Relaxed point defects in Bi2Ge2S5 (P-3m1)

Each is one defect in a periodic cell, named by the atoms that it adds and removes. Nearby atoms may have rearranged, and its site needn't be the most stable one. Unless it was free, the lattice is the bulk crystal's, which may come from another functional.

One Bi vacancy (Bi13Ge14S35, charge +1), relaxed in HSE06:
62
Lattice="7.8499 6.7982 0 -1.9625 10.1973 0 0 0 15.658" pbc="T T T"
S 1.907 3.143 0.017
S -0.159 7 0.03
S 4.094 13.862 0.02
S 4.191 6.975 0.067
S -1.934 10.192 0.122
Ge 0.017 2.189 1.405
Ge 5.991 5.703 1.439
Ge -0.093 9.071 1.383
Ge 5.856 12.782 1.524
Ge 4.191 8.892 1.571
Ge 1.738 12.47 1.643
Ge 1.984 5.569 1.799
S 3.785 4.419 3.036
S 5.889 14.63 3.029
S 0.103 4.653 3.148
S 5.848 8.026 3.076
S 0.108 11.45 3.074
S 2.266 7.666 3.165
S 3.95 11.539 3.355
Bi 1.918 3.334 4.935
Bi -0.044 6.78 4.891
Bi 5.826 10.08 4.886
Bi 1.853 10.238 4.892
Bi 3.921 6.744 4.968
Bi 4 13.536 4.982
S 0.044 0.037 5.544
S 3.901 8.99 6.337
S -0.01 1.904 6.41
S 1.957 5.707 6.366
S -0.294 9.341 6.407
S 2.002 12.384 6.371
S 5.935 12.478 6.391
S -0.012 4.502 9.19
S 3.98 4.608 9.171
S 1.868 7.924 9.202
S 3.917 11.312 9.165
S 5.919 7.908 9.257
S -0.093 11.258 9.297
S 5.867 14.798 9.284
Bi 1.93 10.176 10.644
Bi 5.869 10.21 10.631
Bi 3.905 13.604 10.64
Bi 1.911 3.435 10.686
Bi 3.925 6.747 10.679
Bi 0.023 6.811 10.693
Bi 7.825 6.798 10.767
S 0.05 2.463 12.521
S 5.685 5.538 12.531
S 1.994 5.578 12.519
S 0.137 8.998 12.506
S 3.912 9.203 12.705
S 5.805 12.4 12.703
S 2.019 12.482 12.684
Ge 3.93 4.53 13.875
Ge -0.009 4.352 14.037
Ge 3.981 11.308 14.002
Ge 1.82 8.143 14.105
Ge 5.78 8.02 14.171
Ge 0.125 11.35 14.165
Ge 5.867 14.614 14.184
S 6.049 9.996 15.583
S 1.727 10.114 15.57

One Bi vacancy (Bi13Ge14S35, atomic moments summing to 0.6 μB), relaxed in HSE06:
62
Lattice="7.8499 6.7982 0 -1.9625 10.1973 0 0 0 15.658" pbc="T T T"
S 1.85 3.123 0.005
S 4.106 13.83 0.029
S 7.792 6.856 0.067
S 4.13 6.975 0.054
Ge -0.016 2.124 1.427
Ge 5.98 5.676 1.467
Ge 0.072 8.959 1.48
Ge 1.69 12.401 1.549
Ge 4.033 8.808 1.632
Ge 5.814 12.76 1.558
Ge 1.963 5.661 1.739
S 2.033 7.83 2.894
S 0.132 11.426 3.018
S 5.876 14.657 2.999
S 3.801 4.53 3.059
S 0.118 4.708 3.121
S 5.766 7.953 3.092
S 3.987 11.532 3.285
Bi 1.96 3.337 4.873
Bi 0.003 6.761 4.901
Bi 5.826 10.077 4.864
Bi 1.929 10.21 4.912
Bi 4.004 13.592 4.926
Bi 4.083 6.588 5.058
S -1.811 10.242 5.584
S 3.94 9.012 6.337
S 2.03 12.414 6.326
S 5.95 12.49 6.348
S 0.05 1.931 6.4
S 1.971 5.66 6.359
S -0.183 9.362 6.456
S -0.006 4.542 9.202
S 3.964 4.621 9.208
S 1.873 7.927 9.229
S 3.902 11.319 9.187
S 5.944 7.921 9.261
S -0.093 11.294 9.314
S 5.885 14.803 9.284
Bi 5.865 10.211 10.646
Bi 1.903 3.441 10.722
Bi 0.015 6.804 10.695
Bi 3.918 6.758 10.708
Bi 1.942 10.185 10.678
Bi 3.898 13.59 10.667
Bi 7.823 6.8 10.756
S 0.024 2.453 12.533
S 2.04 5.637 12.538
S 0.127 9.006 12.538
S 5.701 5.54 12.554
S 3.917 9.239 12.64
S 1.99 12.514 12.647
S 5.784 12.439 12.693
Ge 3.914 4.523 13.872
Ge 3.993 11.274 13.986
Ge -0.07 4.279 14.129
Ge 1.784 8.089 14.115
Ge 0.023 11.292 14.225
Ge 5.853 14.606 14.194
Ge 5.823 7.97 14.256
S -0.089 6.995 15.647
S 6.039 10.045 15.558
S 1.732 10.161 15.616

One Bi vacancy (Bi13Ge14S35, charge -1), loosely relaxed in HSE06:
62
Lattice="7.8499 6.7982 0 -1.9625 10.1973 0 0 0 15.658" pbc="T T T"
S 4.014 7.029 0.03
S 7.732 6.718 0.066
Ge 0.107 2.313 1.525
Ge 6.091 5.607 1.488
Ge 0.088 8.959 1.48
Ge 4.136 8.974 1.496
Ge 1.829 5.685 1.689
Ge 1.736 12.501 1.678
Ge 5.825 12.61 1.686
S 0.048 4.552 2.94
S 1.925 7.758 2.988
S 5.781 8.082 3.013
S 0.049 11.459 2.987
S 5.889 14.619 2.983
S 3.622 4.365 3.181
S 4.025 11.664 3.237
Bi 1.971 3.335 4.949
Bi 4.152 6.841 4.923
Bi 5.936 10.039 4.948
Bi 1.836 10.136 4.911
Bi 4.106 13.584 4.971
Bi 0.097 6.845 5.07
S 6.477 6.466 6.164
S 7.439 8.275 6.265
S 3.905 9.054 6.3
S 1.972 12.384 6.3
S 2.073 5.647 6.366
S 0.128 9.044 6.385
S 5.906 12.481 6.452
S -0.014 4.544 9.214
S 3.966 4.636 9.244
S 3.873 11.345 9.222
S 1.922 7.929 9.294
S 5.807 7.916 9.319
S -0.142 11.273 9.269
S 5.855 14.785 9.298
Bi 1.903 3.426 10.698
Bi 0.019 6.807 10.75
Bi 1.928 10.196 10.725
Bi 5.857 10.23 10.685
Bi 3.908 13.597 10.695
Bi 3.922 6.782 10.759
Bi 7.837 6.795 10.755
S 0.027 2.445 12.526
S 0.039 9.053 12.504
S 5.732 5.523 12.63
S 1.881 5.553 12.59
S 3.91 9.236 12.606
S 5.824 12.398 12.667
S 1.93 12.514 12.688
Ge 0.108 4.406 13.971
Ge 4.07 4.47 14.038
Ge 4.115 11.218 14.046
Ge 1.83 8.068 14.215
Ge 0.116 11.339 14.165
Ge 5.856 14.749 14.245
Ge 5.801 7.948 14.289
S 1.858 3.18 15.646
S 5.876 10.013 15.604
S 1.754 10.122 15.589
S 4.051 13.828 15.648
S 0.001 7.001 15.653

One Bi vacancy (Bi13Ge14S35, charge -3), relaxed in HSE06:
62
Lattice="7.8499 6.7982 0 -1.9625 10.1973 0 0 0 15.658" pbc="T T T"
S 4.068 13.857 0
Ge 5.823 5.625 1.541
Ge 0.055 2.359 1.566
Ge 0.086 8.976 1.561
Ge 4.201 9.108 1.613
Ge 1.904 12.341 1.641
Ge 5.731 12.629 1.611
Ge 1.95 5.654 1.719
S 0.119 4.515 2.947
S 3.889 4.567 2.94
S 3.947 11.354 2.855
S 1.888 7.793 2.957
S 5.798 8.099 3.05
S 0.218 11.426 3.017
S 5.8 14.521 3.043
Bi 1.886 3.31 5.013
Bi 4.058 6.737 4.985
Bi 0.01 6.896 5.012
Bi 1.919 10.162 5.012
Bi 5.957 10.156 5.033
Bi 3.962 13.656 5.03
S -0.02 2.243 6.333
S 5.925 5.629 6.334
S 0.049 9.09 6.326
S 2.014 5.676 6.363
S 4.025 9.034 6.423
S 1.904 12.359 6.442
S 5.88 12.552 6.46
S 3.893 11.332 9.199
S 0.016 4.567 9.255
S 3.893 4.591 9.262
S 1.914 7.872 9.265
S 5.865 7.857 9.266
S -0.123 11.318 9.277
S 5.933 14.811 9.278
Bi 1.928 3.443 10.748
Bi 0.03 6.807 10.746
Bi 3.901 6.769 10.733
Bi 7.832 6.8 10.706
Bi 1.96 10.218 10.717
Bi 5.861 10.229 10.698
Bi 3.905 13.582 10.714
S 2.067 12.408 12.518
S 0.001 2.445 12.56
S 5.749 5.542 12.577
S 1.948 5.615 12.606
S 0.113 9.048 12.561
S 3.926 9.236 12.554
S 5.758 12.38 12.551
Ge 3.945 11.326 13.834
Ge 0.121 4.317 14.115
Ge 4.089 4.72 14.135
Ge 1.709 8.068 14.182
Ge 5.93 7.911 14.285
Ge -0.05 11.283 14.277
Ge 5.883 14.819 14.288
S 1.773 3.219 15.598
S 4.159 6.735 15.577
S -0.031 7.066 15.61
S 5.974 9.947 15.647
S -1.961 10.191 15.566
S 1.687 10.159 15.646

S in place of one Bi atom (Bi13Ge14S36, charge +1), loosely relaxed in r2SCAN+rVV10:
63
Lattice="7.8499 6.7982 0 -1.9625 10.1973 0 0 0 15.658" pbc="T T T"
S 3.99 6.862 0.003
S 1.891 3.379 0.053
S 7.825 6.788 0.058
S -0.035 6.898 0.062
Ge -0.064 2.183 1.433
Ge 6.006 5.663 1.41
Ge 0.004 9.085 1.385
Ge 1.919 5.623 1.542
Ge 5.95 12.759 1.539
Ge 4.093 8.858 1.562
Ge 1.671 12.485 1.623
S 5.865 7.993 3
S 0.06 11.419 3.029
S 5.846 14.643 3.01
S 3.802 4.415 3.083
S 0.033 4.658 3.084
S 2.118 7.878 3.072
S 3.924 11.334 3.262
Bi 1.996 3.396 4.909
Bi -0.001 6.778 4.87
Bi 3.928 6.836 4.863
Bi 5.846 10.125 4.868
Bi 1.941 10.269 4.882
Bi 4.01 13.559 4.91
S -1.952 10.181 5.619
S 1.991 5.714 6.374
S 3.913 9.048 6.376
S 5.948 12.429 6.379
S 1.983 12.474 6.406
S 0.003 1.868 6.473
S 6.248 5.844 6.497
S -0.326 9.255 6.502
S 0.004 4.548 9.21
S 3.935 4.592 9.186
S 1.884 7.904 9.202
S 5.859 7.93 9.235
S 3.934 11.333 9.151
S -0.05 11.324 9.251
S 5.897 14.739 9.268
Bi 1.946 3.427 10.721
Bi 0.013 6.799 10.715
Bi 3.907 6.771 10.696
Bi 7.843 6.802 10.745
Bi 1.943 10.207 10.651
Bi 5.863 10.215 10.651
Bi 3.918 13.586 10.67
S 0.015 2.35 12.585
S 1.986 5.595 12.613
S 5.786 5.562 12.574
S 0.086 9.143 12.552
S 3.915 9.185 12.689
S 1.991 12.432 12.661
S 5.771 12.414 12.685
Ge 3.939 4.577 14.026
Ge 3.996 11.297 14.017
Ge 0.032 4.364 14.101
Ge 5.85 8.03 14.14
Ge 0.129 11.249 14.051
Ge 5.756 14.657 14.109
Ge 1.918 8.06 14.156
S 6.005 10.007 15.58
S 1.753 10.083 15.612
S 4.08 13.83 15.627

S in place of one Bi atom (Bi13Ge14S36, charge -1), loosely relaxed in r2SCAN+rVV10:
63
Lattice="7.8499 6.7982 0 -1.9625 10.1973 0 0 0 15.658" pbc="T T T"
S 0.086 6.913 0.003
S 5.797 16.913 -0.001
Ge 4.177 8.931 1.449
Ge 0.108 2.348 1.512
Ge 6.056 5.736 1.468
Ge 0.087 9.05 1.457
Ge 1.798 5.76 1.567
Ge 1.748 12.454 1.65
Ge 5.777 12.661 1.691
S 0.045 4.549 2.922
S 5.81 7.997 2.9
S 1.88 7.814 2.998
S 0.02 11.388 2.958
S 5.834 14.67 3.034
S 3.793 4.378 3.144
S 4.007 11.513 3.133
Bi 3.978 6.805 4.848
Bi 1.995 3.327 4.912
Bi 5.921 10.17 4.919
Bi 3.999 13.568 4.926
Bi 0.068 6.866 5.048
Bi 1.895 10.13 5.005
S 7.479 7.036 5.526
S 3.961 9.059 6.341
S 2.065 5.6 6.369
S 1.96 12.394 6.398
S 5.893 12.386 6.435
S -0.172 2.03 6.542
S 6.004 5.962 6.471
S 0.351 8.889 6.595
S 0.005 4.553 9.172
S 3.963 4.609 9.217
S -0.078 11.276 9.209
S 3.874 11.324 9.175
S 5.883 14.763 9.21
S 1.971 7.887 9.273
S 5.795 7.909 9.272
Bi 3.937 13.591 10.649
Bi 1.931 3.409 10.667
Bi 0.019 6.809 10.72
Bi -1.95 10.191 10.715
Bi 1.943 10.2 10.728
Bi 5.872 10.224 10.672
Bi 3.923 6.792 10.773
S 0.019 2.39 12.527
S 0.004 9.067 12.517
S 5.836 5.515 12.629
S 1.866 5.563 12.58
S 3.946 9.202 12.595
S 5.829 12.383 12.642
S 1.954 12.459 12.615
Ge 0.126 4.442 13.988
Ge 4.093 11.288 14.048
Ge 4.102 4.525 14.119
Ge 0.125 11.349 14.102
Ge 1.847 8.012 14.205
Ge 5.822 8.012 14.185
Ge 5.79 14.771 14.181
S 1.915 3.258 15.628
S 3.99 6.914 15.584
S 5.857 10.027 15.573
S 1.753 10.12 15.589
S 3.992 13.778 15.606

S in place of one Bi atom (Bi13Ge14S36, atomic moments summing to 0.7 μB), relaxed in r2SCAN+rVV10:
63
Lattice="7.8499 6.7982 0 -1.9625 10.1973 0 0 0 15.658" pbc="T T T"
S 1.936 3.213 0.009
S 0.055 6.944 0.036
S 5.855 16.887 0.036
Ge -0.005 9.073 1.397
Ge 0.088 2.346 1.53
Ge 6.049 5.68 1.465
Ge 4.152 8.929 1.468
Ge 1.816 5.752 1.601
Ge 1.686 12.451 1.626
Ge 5.813 12.654 1.679
S 0.058 4.561 2.941
S 5.808 8.015 2.988
S -0.024 11.421 2.997
S 3.798 4.388 3.145
S 1.957 7.772 3.064
S 5.844 14.647 3.052
S 4.034 11.457 3.177
Bi 3.921 6.81 4.809
Bi 1.986 3.378 4.914
Bi 5.836 10.222 4.88
Bi 3.98 13.56 4.928
Bi 1.854 10.162 5.004
Bi 0.027 6.861 5.079
S 7.517 6.995 5.474
S 3.933 9.059 6.326
S 2.05 5.646 6.397
S 1.944 12.416 6.407
S -0.131 1.94 6.492
S 6.103 5.928 6.459
S 5.88 12.431 6.472
S 0.226 8.959 6.6
S 0.01 4.525 9.146
S 3.986 4.605 9.185
S 1.976 7.905 9.236
S -0.085 11.277 9.218
S 3.894 11.321 9.158
S 5.891 14.774 9.22
S 5.829 7.901 9.253
Bi 5.884 10.222 10.639
Bi 3.934 13.583 10.641
Bi 1.946 3.416 10.663
Bi 0.043 6.801 10.69
Bi 3.929 6.78 10.726
Bi -1.954 10.195 10.726
Bi 1.961 10.205 10.706
S 0.043 2.419 12.523
S 0.056 9.042 12.519
S 5.824 5.511 12.618
S 1.892 5.58 12.584
S 3.949 9.19 12.615
S 1.968 12.468 12.631
S 5.858 12.38 12.651
Ge 0.097 4.451 13.932
Ge 4.102 11.265 14.036
Ge 4.098 4.523 14.089
Ge 0.14 11.362 14.104
Ge 1.819 8.029 14.183
Ge 5.782 8.017 14.183
Ge 5.79 14.748 14.175
S 4.043 6.914 15.611
S 5.857 10.02 15.588
S 1.744 10.132 15.596
S 4.017 13.791 15.63

S in place of one Bi atom (Bi13Ge14S36, charge +1), relaxed in HSE06:
63
Lattice="7.8499 6.7982 0 -1.9625 10.1973 0 0 0 15.658" pbc="T T T"
S 1.835 3.3 0.079
S 7.839 6.798 0.067
S -0.104 6.94 0.083
Ge -0.038 2.181 1.388
Ge 6.001 5.694 1.388
Ge -0.043 9.05 1.382
Ge 5.895 12.773 1.498
Ge 1.848 5.574 1.625
Ge 4.051 8.847 1.594
Ge 1.689 12.524 1.666
S 5.806 7.978 3.019
S 5.845 14.633 3.007
S 3.762 4.414 3.084
S 0.091 4.691 3.079
S 2.145 7.851 3.058
S 0.1 11.461 3.079
S 3.906 11.349 3.274
Bi 5.832 10.107 4.829
Bi 2.009 3.397 4.928
Bi -0.014 6.78 4.856
Bi 3.925 6.842 4.868
Bi 1.929 10.305 4.851
Bi 4.029 13.567 4.891
S -1.953 10.182 5.568
S 1.974 5.75 6.347
S 3.952 9.067 6.33
S 5.951 12.442 6.321
S -0.005 1.85 6.417
S -0.339 9.276 6.443
S 2.002 12.47 6.369
S 6.274 5.856 6.462
S 3.968 4.616 9.199
S 3.949 11.3 9.181
S -0.014 4.568 9.27
S 1.87 7.885 9.262
S 5.912 7.946 9.274
S -0.075 11.28 9.28
S 5.931 14.733 9.314
Bi 1.939 10.192 10.647
Bi 1.944 3.44 10.727
Bi 3.925 6.749 10.706
Bi 7.839 6.808 10.745
Bi 5.865 10.197 10.68
Bi 3.919 13.581 10.653
Bi 0.017 6.793 10.76
S 2.077 5.575 12.547
S 0.103 2.388 12.553
S 5.76 5.509 12.576
S 0.118 9.157 12.576
S 3.881 9.206 12.71
S 2.004 12.438 12.666
S 5.733 12.423 12.695
Ge 3.933 4.571 13.93
Ge 3.938 11.333 13.985
Ge 1.89 8.136 14.138
Ge 0.118 11.247 14.077
Ge 5.78 14.611 14.127
Ge 0.012 4.259 14.153
Ge 5.784 7.99 14.177
S 4.108 6.931 15.642
S 6.066 9.999 15.563
S 1.742 10.066 15.61
S 4.102 13.832 15.654

S in place of one Bi atom (Bi13Ge14S36, atomic moments summing to 0.7 μB), relaxed in HSE06:
63
Lattice="7.8499 6.7982 0 -1.9625 10.1973 0 0 0 15.658" pbc="T T T"
S 1.957 3.189 0.007
S 0.03 6.965 0.032
S 5.855 16.885 0.037
Ge 6.005 5.723 1.435
Ge 4.17 8.939 1.448
Ge -0.046 9.097 1.374
Ge 0.088 2.346 1.52
Ge 1.779 5.781 1.58
Ge 1.673 12.462 1.605
Ge 5.816 12.644 1.687
S 0.045 4.564 2.901
S 5.819 8.034 2.953
S -0.028 11.441 2.97
S 3.795 4.381 3.128
S 1.957 7.744 3.053
S 5.849 14.605 3.052
S 4.051 11.458 3.172
Bi 3.907 6.823 4.766
Bi 2.006 3.387 4.871
Bi 5.825 10.218 4.852
Bi 4.001 13.551 4.889
Bi 0.033 6.847 5.038
Bi 1.835 10.162 4.964
S 7.513 6.999 5.479
S 2.069 5.649 6.343
S 3.922 9.066 6.267
S 1.927 12.393 6.339
S 6.102 5.937 6.421
S 5.886 12.416 6.422
S -0.143 1.928 6.47
S 0.223 8.947 6.52
S 0.01 4.513 9.198
S 3.981 4.61 9.242
S 3.879 11.332 9.215
S 1.983 7.908 9.283
S 5.832 7.898 9.311
S -0.087 11.261 9.279
S 5.865 14.787 9.273
Bi 1.924 3.419 10.705
Bi 0.047 6.809 10.705
Bi 3.925 6.777 10.742
Bi -1.961 10.195 10.743
Bi 1.953 10.211 10.742
Bi 5.879 10.23 10.667
Bi 3.922 13.602 10.671
S 0.037 2.442 12.524
S 0.057 9.002 12.534
S 5.824 5.519 12.641
S 1.855 5.585 12.562
S 3.955 9.195 12.638
S 1.979 12.465 12.647
S 5.866 12.372 12.658
Ge 0.05 4.492 13.892
Ge 4.084 11.261 14.028
Ge 4.121 4.531 14.115
Ge 0.137 11.405 14.133
Ge 5.766 8.03 14.181
Ge 1.748 8.07 14.171
Ge 5.768 14.771 14.208
S 4.104 6.894 15.629
S 5.847 10.017 15.589
S 1.719 10.134 15.587
S 3.986 13.814 15.625

S in place of one Bi atom (Bi13Ge14S36, charge -1), relaxed in HSE06:
63
Lattice="7.8499 6.7982 0 -1.9625 10.1973 0 0 0 15.658" pbc="T T T"
S 0.057 6.963 0.007
S 5.791 16.909 0.006
Ge 4.186 8.933 1.443
Ge 0.053 9.024 1.432
Ge 0.129 2.329 1.516
Ge 6.023 5.744 1.474
Ge 1.76 5.787 1.569
Ge 1.754 12.486 1.644
Ge 5.782 12.631 1.698
S 0.05 4.553 2.898
S 5.814 7.983 2.913
S 1.867 7.789 2.975
S 0.032 11.437 2.951
S 5.829 14.619 3.037
S 3.796 4.372 3.144
S 4.024 11.542 3.141
Bi 3.984 6.814 4.812
Bi 2.018 3.352 4.888
Bi 5.918 10.181 4.911
Bi 4.016 13.551 4.903
Bi 0.091 6.844 5.019
Bi 1.892 10.128 4.963
S 7.511 7.057 5.571
S 2.088 5.602 6.338
S 3.955 9.082 6.279
S 1.949 12.37 6.346
S 5.986 6.014 6.428
S 5.905 12.389 6.408
S -0.208 2.063 6.535
S 0.396 8.858 6.545
S 0.007 4.54 9.199
S 3.966 4.611 9.244
S 3.876 11.337 9.21
S 1.976 7.887 9.305
S 5.808 7.893 9.305
S -0.101 11.256 9.257
S 5.866 14.774 9.259
Bi 1.925 3.418 10.694
Bi 0.037 6.798 10.739
Bi -1.955 10.181 10.731
Bi 5.874 10.233 10.674
Bi 3.927 13.587 10.678
Bi 3.926 6.778 10.765
Bi 1.944 10.203 10.752
S 0.035 2.422 12.524
S 0.037 9.034 12.522
S 5.817 5.509 12.646
S 1.851 5.559 12.56
S 3.944 9.214 12.601
S 5.84 12.37 12.634
S 1.952 12.465 12.635
Ge 0.103 4.424 13.935
Ge 4.103 11.251 14.022
Ge 4.13 4.51 14.119
Ge 0.129 11.374 14.139
Ge 5.799 7.984 14.215
Ge 1.795 8.056 14.197
Ge 5.765 14.793 14.219
S 1.913 3.198 15.628
S 4.048 6.92 15.608
S 5.852 10.01 15.577
S 1.746 10.111 15.592
S 3.983 13.803 15.606

One interstitial S atom (Bi14Ge14S36, charge -2), loosely relaxed in r2SCAN+rVV10:
64
Lattice="7.8499 6.7982 0 -1.9625 10.1973 0 0 0 15.658" pbc="T T T"
Ge 3.85 9.28 1.339
Ge -0.108 2.435 1.42
Ge 5.823 5.915 1.379
Ge 2.071 5.677 1.482
Ge 5.95 12.683 1.498
Ge 0.05 9.172 1.553
Ge 1.962 12.427 1.631
S 5.523 8.168 2.464
S 2.057 7.936 2.773
S 3.928 11.238 2.858
S 0.272 11.264 2.922
S 5.95 14.558 2.943
S 0.05 4.39 2.968
S 3.935 4.383 2.959
S 7.12 7.26 4.568
Bi 0.079 6.75 4.783
Bi 2.093 10.095 4.82
Bi 2.052 3.326 4.902
Bi 4.335 6.664 4.917
Bi 4.081 13.516 4.909
Bi 6.204 9.862 4.973
S 2.116 5.621 6.186
S 2.087 12.284 6.308
S 6.043 12.385 6.279
S 0.274 8.867 6.376
S 4.084 8.889 6.361
S 5.559 5.169 6.75
S 0.241 2.791 6.812
Bi 7.817 6.836 6.974
S 3.894 11.328 9.077
S 3.734 4.472 9.236
S 1.884 7.829 9.197
S 5.928 7.843 9.157
S 5.894 14.701 9.207
S -0.007 4.603 9.302
S -0.057 11.325 9.265
Bi 1.978 10.197 10.623
Bi 5.809 10.228 10.642
Bi 3.867 13.589 10.614
Bi -0.009 6.844 10.74
Bi 3.868 6.796 10.716
Bi 1.906 3.447 10.788
Bi 7.799 6.804 10.797
S -0.234 2.205 12.507
S 5.822 5.585 12.524
S 2.068 5.696 12.523
S 0.102 9.109 12.538
S 3.881 9.061 12.523
S 2.01 12.37 12.522
S 5.703 12.375 12.506
Ge 5.926 8.129 14.031
Ge 3.941 11.57 13.973
Ge 3.91 4.636 14.09
Ge 1.805 8.174 14.064
Ge -0.035 11.392 14.12
Ge 0.063 4.62 14.211
Ge 5.771 14.822 14.154
S 1.859 3.418 15.539
S 7.747 6.737 15.519
S 1.57 10.223 15.478
S 6.113 10.201 15.468
S 4.081 13.668 15.496
S 3.901 6.54 15.581
S 0.013 6.74 15.551

One interstitial S atom (Bi14Ge14S36), loosely relaxed in r2SCAN+rVV10:
64
Lattice="7.8499 6.7982 0 -1.9625 10.1973 0 0 0 15.658" pbc="T T T"
S 2.074 3.43 0.045
S 3.973 6.83 0.045
Ge 5.828 5.577 1.431
Ge 3.944 8.94 1.399
Ge 1.96 5.498 1.536
Ge 1.765 12.462 1.522
Ge -0.136 2.125 1.594
Ge 0.016 8.793 1.559
Ge 5.84 12.27 1.582
S 6.007 14.668 2.944
S -0.009 4.498 2.952
S 3.823 4.512 3.016
S 1.94 7.876 2.979
S 5.971 8.019 3.04
S -0.032 11.426 3.007
S 4.109 11.392 3.003
Bi 2.01 10.139 4.745
Bi 3.995 13.577 4.837
Bi 1.991 3.346 4.942
Bi 0.05 6.722 4.868
Bi 5.888 16.965 4.915
Bi 3.938 6.745 4.974
Bi 5.913 10.167 4.979
S 0.141 9.039 6.228
S 2.086 12.433 6.252
S 0.028 2.205 6.433
S 2.039 5.681 6.433
S 5.932 5.67 6.411
S 3.902 9.071 6.372
S 5.905 12.519 6.402
S 0.59 12.124 8.801
S -0.468 10.356 8.851
S -0.042 4.65 9.211
S 2.031 7.915 9.229
S 3.977 11.337 9.177
S 3.908 4.656 9.337
S 5.753 7.897 9.289
S 5.661 14.74 9.336
Bi 1.879 10.214 10.571
Bi -0.072 6.832 10.711
Bi 5.821 10.224 10.691
Bi 1.863 3.541 10.773
Bi 3.835 6.843 10.838
Bi 7.654 6.758 10.844
Bi 3.819 13.521 10.778
S 3.759 9.331 12.452
S 5.956 12.491 12.601
S 0.01 2.378 12.701
S 5.834 5.542 12.656
S 1.779 5.72 12.66
S 0.007 9.195 12.656
S 1.781 12.472 12.715
Ge -0.118 4.458 13.996
Ge 1.727 7.933 14.143
Ge -0.014 11.285 14.057
Ge 3.861 4.352 14.193
Ge 3.776 11.123 14.151
Ge 5.704 14.669 14.164
Ge 5.841 7.77 14.282
S 7.617 6.776 15.641
S 0.062 6.967 15.623
S 5.75 10.067 15.608
S 2.024 10.194 15.612
S 3.867 13.737 15.651

One interstitial S atom (Bi14Ge14S36), relaxed in HSE06:
64
Lattice="7.8499 6.7982 0 -1.9625 10.1973 0 0 0 15.658" pbc="T T T"
S 2.105 3.429 0.044
S 3.987 6.835 0.05
Ge 5.825 5.596 1.406
Ge 3.941 8.954 1.382
Ge 1.963 5.487 1.546
Ge 1.756 12.463 1.523
Ge -0.137 2.109 1.565
Ge 0.019 8.791 1.559
Ge 5.868 12.278 1.597
S -0.008 4.5 2.944
S 6.011 14.642 2.932
S 3.802 4.498 3.007
S 1.912 7.861 2.981
S 5.978 8.021 3.014
S -0.034 11.436 2.992
S 4.116 11.386 2.992
Bi 2.005 10.127 4.726
Bi 0.041 6.728 4.847
Bi 4.009 13.556 4.814
Bi 1.99 3.329 4.916
Bi 3.925 6.738 4.93
Bi 5.901 10.166 4.939
Bi 5.88 16.963 4.873
S 0.129 9.043 6.192
S 2.085 12.427 6.201
S 5.932 5.673 6.346
S 3.899 9.06 6.31
S 0.021 2.184 6.375
S 2.049 5.685 6.377
S 5.896 12.506 6.355
S 0.584 12.13 8.821
S -0.431 10.353 8.891
S 3.986 11.345 9.236
S -0.047 4.656 9.264
S 2.045 7.905 9.296
S 3.893 4.661 9.386
S 5.753 7.894 9.352
S 5.658 14.743 9.382
Bi 1.895 10.203 10.604
Bi 5.813 10.228 10.736
Bi 1.872 3.545 10.777
Bi -0.068 6.82 10.757
Bi 7.654 6.751 10.836
Bi 3.824 13.545 10.805
Bi 3.849 6.837 10.875
S 3.759 9.34 12.473
S 5.952 12.482 12.61
S 0.021 2.385 12.717
S 5.878 5.551 12.664
S 1.742 5.714 12.663
S 0.018 9.205 12.659
S 1.786 12.462 12.736
Ge -0.108 4.475 13.977
Ge -0.003 11.297 14.038
Ge 3.87 4.345 14.202
Ge 1.703 7.964 14.16
Ge 3.771 11.131 14.178
Ge 5.686 14.693 14.169
Ge 5.828 7.788 14.291
S 0.057 6.977 15.63
S 5.73 10.052 15.623
S 2.016 10.186 15.609
S 3.863 13.751 15.637
S 7.601 6.778 15.653

One interstitial S atom (Bi14Ge14S36, charge -2), relaxed in HSE06:
64
Lattice="7.8499 6.7982 0 -1.9625 10.1973 0 0 0 15.658" pbc="T T T"
Ge 3.82 9.264 1.345
Ge -0.102 2.44 1.416
Ge 5.827 5.936 1.364
Ge 2.08 5.671 1.461
Ge 0.084 9.17 1.547
Ge 5.974 12.684 1.479
Ge 1.986 12.421 1.657
S 5.52 8.179 2.44
S 2.063 7.956 2.724
S 3.921 11.226 2.85
S 0.289 11.249 2.915
S 5.958 14.539 2.942
S 3.931 4.347 2.963
S 0.049 4.372 2.97
S 7.105 7.272 4.57
Bi 0.063 6.743 4.762
Bi 2.089 10.098 4.789
Bi 2.058 3.331 4.886
Bi 4.335 6.655 4.909
Bi 4.082 13.499 4.886
Bi 6.212 9.838 4.968
S 2.129 5.607 6.154
S 6.058 12.401 6.246
S 0.249 8.884 6.313
S 4.087 8.863 6.321
S 2.096 12.265 6.267
S 5.574 5.163 6.69
S 0.236 2.782 6.781
Bi 7.813 6.851 6.952
S 3.888 11.339 9.129
S 1.865 7.836 9.245
S 5.94 7.843 9.193
S 3.731 4.47 9.275
S -0.01 4.614 9.347
S -0.074 11.329 9.313
S 5.89 14.692 9.257
Bi 3.864 13.586 10.646
Bi 3.86 6.801 10.742
Bi 1.973 10.208 10.66
Bi 5.795 10.234 10.671
Bi 1.902 3.467 10.796
Bi -0.014 6.848 10.766
Bi 7.784 6.821 10.802
S -0.239 2.198 12.514
S 5.817 5.591 12.545
S 2.094 5.701 12.526
S 3.875 9.069 12.506
S 2.013 12.37 12.542
S 5.682 12.361 12.508
S 0.118 9.118 12.551
Ge 5.939 8.144 14.04
Ge 3.928 11.585 13.977
Ge 3.923 4.644 14.08
Ge 1.798 8.193 14.057
Ge -0.046 11.402 14.132
Ge 0.072 4.608 14.234
Ge 5.752 14.84 14.156
S 1.857 3.422 15.533
S 7.716 6.739 15.494
S 1.549 10.215 15.471
S 6.148 10.209 15.472
S 4.098 13.669 15.486
S 3.905 6.526 15.593
S 0.024 6.717 15.559
